Relaxed structures: Fm-3m MgO(100) on Pnma TcP3(100)

5 cells of MgO(100) on 3 of TcP3(100), with [011] along [010]; the film is strained by +5.0% and +4.0% in the plane and −2.1% along its normal. The learned potential PET-MAD placed the film on the substrate, for up to three pairs of terminations. DFT then relaxed up to 6 Å on each side of the interface, with the rest of the substrate held and the rest of the film rigid, and the same atoms of each slab alone.

The interface (45 Mg, 45 O, 54 P and 18 Tc atoms), relaxed in r2SCAN+rVV10:
162
Lattice="3.1055 0 0 0 15.388 0 0 0 53.76" pbc="T T F"
P 2.317 2.448 6.542
P 2.317 7.577 6.542
P 2.317 12.706 6.542
Tc 0.767 0.881 7.444
Tc 0.767 6.011 7.444
Tc 0.767 11.14 7.444
P 2.319 4.252 7.759
P 2.319 9.382 7.759
P 2.319 14.511 7.759
P 0.775 1.855 9.431
P 0.775 6.985 9.431
P 0.775 12.114 9.431
P 2.326 3.37 9.803
P 2.326 8.499 9.803
P 2.326 13.628 9.803
P 0.776 0.92 11.431
P 0.776 6.05 11.431
P 0.776 11.179 11.431
Tc 2.329 4.364 11.921
Tc 2.329 9.493 11.921
Tc 2.329 14.622 11.921
P 0.776 2.677 12.786
P 0.776 7.806 12.786
P 0.776 12.936 12.786
P 2.329 0.113 14.117
P 2.329 5.242 14.117
P 2.329 10.371 14.117
Tc 0.776 1.799 14.982
Tc 0.776 6.928 14.982
Tc 0.776 12.058 14.982
P 2.329 3.485 15.472
P 2.329 8.614 15.472
P 2.329 13.744 15.472
P 0.776 0.754 17.095
P 0.776 5.883 17.095
P 0.776 11.012 17.095
P 2.329 4.376 17.479
P 2.329 9.505 17.479
P 2.329 14.634 17.479
P 0.776 1.644 19.102
P 0.776 6.774 19.102
P 0.776 11.903 19.102
Tc 2.329 3.33 19.593
Tc 2.329 8.46 19.593
Tc 2.329 13.589 19.593
P 0.776 5.017 20.458
P 0.776 10.146 20.458
P 0.776 15.275 20.458
P 2.329 2.452 21.788
P 2.329 7.582 21.788
P 2.329 12.711 21.788
Tc 0.776 0.766 22.653
Tc 0.776 5.895 22.653
Tc 0.776 11.024 22.653
P 2.329 4.21 23.144
P 2.329 9.338 23.14
P 2.329 14.471 23.143
P 0.777 1.776 24.77
P 0.777 6.901 24.774
P 0.777 12.035 24.753
P 2.33 3.301 25.167
P 2.33 8.427 25.156
P 2.33 13.555 25.159
P 0.779 0.86 26.782
P 0.778 6.012 26.809
P 0.778 11.143 26.754
Tc 2.331 9.417 27.135
Tc 2.331 4.265 27.176
Tc 2.331 14.513 27.165
P 0.779 2.641 28.084
P 0.779 7.829 28.078
P 0.779 12.871 28.11
O 2.338 0.919 30.75
Mg 0.786 2.469 30.74
O 2.338 4.075 30.705
O 2.338 10.179 30.669
Mg 0.786 11.75 30.729
Mg 0.786 5.589 30.804
O 2.338 7.081 30.803
Mg 0.786 8.617 30.764
O 2.338 13.306 30.8
Mg 0.786 14.803 30.831
Mg 2.339 0.955 32.822
O 0.786 2.499 32.798
Mg 2.339 4.035 32.805
O 0.786 5.558 32.837
Mg 2.339 7.109 32.832
O 0.786 8.66 32.811
Mg 2.339 10.189 32.789
O 0.786 11.713 32.8
Mg 2.339 13.261 32.829
O 0.786 14.814 32.851
O 2.339 0.963 34.873
Mg 0.787 2.497 34.869
O 2.339 4.027 34.869
Mg 0.787 5.566 34.875
O 2.339 7.113 34.872
Mg 0.787 8.656 34.868
O 2.339 10.188 34.863
Mg 0.787 11.718 34.866
O 2.339 13.258 34.872
Mg 0.787 14.806 34.878
Mg 2.34 0.954 36.922
O 0.787 2.493 36.922
Mg 2.34 4.032 36.922
O 0.787 5.571 36.922
Mg 2.34 7.109 36.922
O 0.787 8.648 36.922
Mg 2.34 10.187 36.922
O 0.787 11.726 36.922
Mg 2.34 13.265 36.922
O 0.787 14.803 36.922
O 2.34 0.954 38.97
Mg 0.787 2.493 38.97
O 2.34 4.032 38.97
Mg 0.787 5.571 38.97
O 2.34 7.109 38.97
Mg 0.787 8.648 38.97
O 2.34 10.187 38.97
Mg 0.787 11.726 38.97
O 2.34 13.265 38.97
Mg 0.787 14.803 38.97
Mg 2.34 0.954 41.017
O 0.787 2.493 41.017
Mg 2.34 4.032 41.017
O 0.787 5.571 41.017
Mg 2.34 7.109 41.017
O 0.787 8.648 41.017
Mg 2.34 10.187 41.017
O 0.787 11.726 41.017
Mg 2.34 13.265 41.017
O 0.787 14.803 41.017
O 2.338 0.953 43.056
Mg 0.782 2.493 43.069
O 2.338 4.031 43.056
Mg 0.782 5.571 43.069
O 2.338 7.109 43.056
Mg 0.782 8.648 43.069
O 2.338 10.186 43.056
Mg 0.782 11.726 43.069
O 2.338 13.264 43.056
Mg 0.782 14.803 43.069
Mg 2.34 0.956 45.122
O 0.784 2.492 45.104
Mg 2.34 4.034 45.122
O 0.784 5.569 45.104
Mg 2.34 7.111 45.122
O 0.784 8.647 45.104
Mg 2.34 10.189 45.122
O 0.784 11.725 45.104
Mg 2.34 13.267 45.122
O 0.784 14.802 45.104
O 2.338 0.954 47.187
Mg 0.785 2.493 47.16
O 2.338 4.031 47.187
Mg 0.785 5.571 47.16
O 2.338 7.109 47.187
Mg 0.785 8.648 47.16
O 2.338 10.186 47.187
Mg 0.785 11.726 47.16
O 2.338 13.264 47.187
Mg 0.785 14.804 47.16

The strained slab of Fm-3m MgO(100) alone (45 Mg and 45 O atoms), relaxed in r2SCAN+rVV10:
90
Lattice="3.1055 0 0 0 15.388 0 0 0 30.24" pbc="T T F"
O 2.348 0.953 6.893
Mg 0.795 2.492 6.941
O 2.348 4.031 6.893
Mg 0.795 5.57 6.941
O 2.348 7.109 6.893
Mg 0.795 8.647 6.941
O 2.348 10.186 6.893
Mg 0.795 11.725 6.941
O 2.348 13.264 6.893
Mg 0.795 14.803 6.941
Mg 2.348 0.953 8.966
O 0.795 2.492 8.974
Mg 2.348 4.031 8.966
O 0.795 5.57 8.974
Mg 2.348 7.109 8.966
O 0.795 8.647 8.974
Mg 2.348 10.186 8.966
O 0.795 11.725 8.974
Mg 2.348 13.264 8.966
O 0.795 14.803 8.974
O 2.348 0.953 11.02
Mg 0.795 2.492 11.023
O 2.348 4.031 11.02
Mg 0.795 5.57 11.023
O 2.348 7.109 11.02
Mg 0.795 8.647 11.023
O 2.348 10.186 11.02
Mg 0.795 11.725 11.023
O 2.348 13.264 11.02
Mg 0.795 14.803 11.023
Mg 2.349 0.953 13.072
O 0.796 2.492 13.072
Mg 2.349 4.031 13.072
O 0.796 5.57 13.072
Mg 2.349 7.109 13.072
O 0.796 8.647 13.072
Mg 2.349 10.186 13.072
O 0.796 11.725 13.072
Mg 2.349 13.264 13.072
O 0.796 14.803 13.072
O 2.349 0.953 15.12
Mg 0.796 2.492 15.12
O 2.349 4.031 15.12
Mg 0.796 5.57 15.12
O 2.349 7.109 15.12
Mg 0.796 8.647 15.12
O 2.349 10.186 15.12
Mg 0.796 11.725 15.12
O 2.349 13.264 15.12
Mg 0.796 14.803 15.12
Mg 2.349 0.953 17.168
O 0.796 2.492 17.168
Mg 2.349 4.031 17.168
O 0.796 5.57 17.168
Mg 2.349 7.109 17.168
O 0.796 8.647 17.168
Mg 2.349 10.186 17.168
O 0.796 11.725 17.168
Mg 2.349 13.264 17.168
O 0.796 14.803 17.168
O 2.347 0.952 19.207
Mg 0.791 2.492 19.22
O 2.347 4.03 19.207
Mg 0.791 5.57 19.22
O 2.347 7.108 19.207
Mg 0.791 8.647 19.22
O 2.347 10.185 19.207
Mg 0.791 11.725 19.22
O 2.347 13.263 19.207
Mg 0.791 14.803 19.22
Mg 2.349 0.955 21.272
O 0.793 2.491 21.254
Mg 2.349 4.033 21.272
O 0.793 5.569 21.254
Mg 2.349 7.111 21.272
O 0.793 8.646 21.254
Mg 2.349 10.188 21.272
O 0.793 11.724 21.254
Mg 2.349 13.266 21.272
O 0.793 14.801 21.254
O 2.347 0.953 23.337
Mg 0.794 2.492 23.311
O 2.347 4.03 23.337
Mg 0.794 5.57 23.311
O 2.347 7.108 23.337
Mg 0.794 8.648 23.311
O 2.347 10.185 23.337
Mg 0.794 11.725 23.311
O 2.347 13.263 23.337
Mg 0.794 14.803 23.311
